Relaxed structures: Im-3m Mo(100) on C2/m Al2O3(100)

8 cells of Mo(100) on 5 of Al2O3(100), with [001] along [011]; the film is strained by +3.1% and −0.4% in the plane and −0.7% along its normal. The learned potential PET-MAD placed the film on the substrate, for up to three pairs of terminations. DFT then relaxed up to 6 Å on each side of the interface, with the rest of the substrate held and the rest of the film rigid, and the same atoms of each slab alone.

The strained slab of Im-3m Mo(100) alone (Mo64), relaxed in r2SCAN+rVV10:
64
Lattice="2.9028 5.6097 0 -11.6114 5.6097 0 0 0 24" pbc="T T F"
Mo 0.734 2.087 6.722
Mo -2.169 3.489 6.722
Mo -5.071 4.891 6.722
Mo 2.186 4.891 6.722
Mo -7.974 6.294 6.722
Mo -0.717 6.294 6.722
Mo -3.62 7.696 6.722
Mo -6.523 9.099 6.722
Mo -1.449 1.383 8.061
Mo -4.352 2.785 8.061
Mo -7.255 4.188 8.061
Mo 0.002 4.188 8.061
Mo -10.158 5.59 8.061
Mo -2.901 5.59 8.061
Mo -5.804 6.992 8.061
Mo -8.706 8.395 8.061
Mo 0.727 2.084 9.709
Mo -2.176 3.486 9.709
Mo -5.079 4.889 9.709
Mo 2.178 4.889 9.709
Mo -7.982 6.291 9.709
Mo -0.725 6.291 9.709
Mo -3.627 7.694 9.709
Mo -6.53 9.096 9.709
Mo -1.451 1.383 11.191
Mo -4.353 2.785 11.191
Mo -7.256 4.187 11.191
Mo 0.001 4.187 11.191
Mo -10.159 5.59 11.191
Mo -2.902 5.59 11.191
Mo -5.805 6.992 11.191
Mo -8.708 8.395 11.191
Mo 0.726 2.084 12.794
Mo -2.177 3.486 12.794
Mo -5.08 4.889 12.794
Mo 2.177 4.889 12.794
Mo -7.983 6.291 12.794
Mo -0.726 6.291 12.794
Mo -3.629 7.694 12.794
Mo -6.532 9.096 12.794
Mo -1.45 1.385 14.311
Mo -4.353 2.787 14.311
Mo -7.255 4.19 14.311
Mo 0.002 4.19 14.311
Mo -10.158 5.592 14.311
Mo -2.901 5.592 14.311
Mo -5.804 6.995 14.311
Mo -8.707 8.397 14.311
Mo 0.729 2.085 15.959
Mo -2.173 3.488 15.959
Mo -5.076 4.89 15.959
Mo 2.181 4.89 15.959
Mo -7.979 6.293 15.959
Mo -0.722 6.293 15.959
Mo -3.625 7.695 15.959
Mo -6.528 9.097 15.959
Mo -1.439 1.389 17.283
Mo -4.342 2.791 17.283
Mo -7.245 4.194 17.283
Mo 0.012 4.194 17.283
Mo -10.148 5.596 17.283
Mo -2.891 5.596 17.283
Mo -5.794 6.999 17.283
Mo -8.697 8.401 17.283
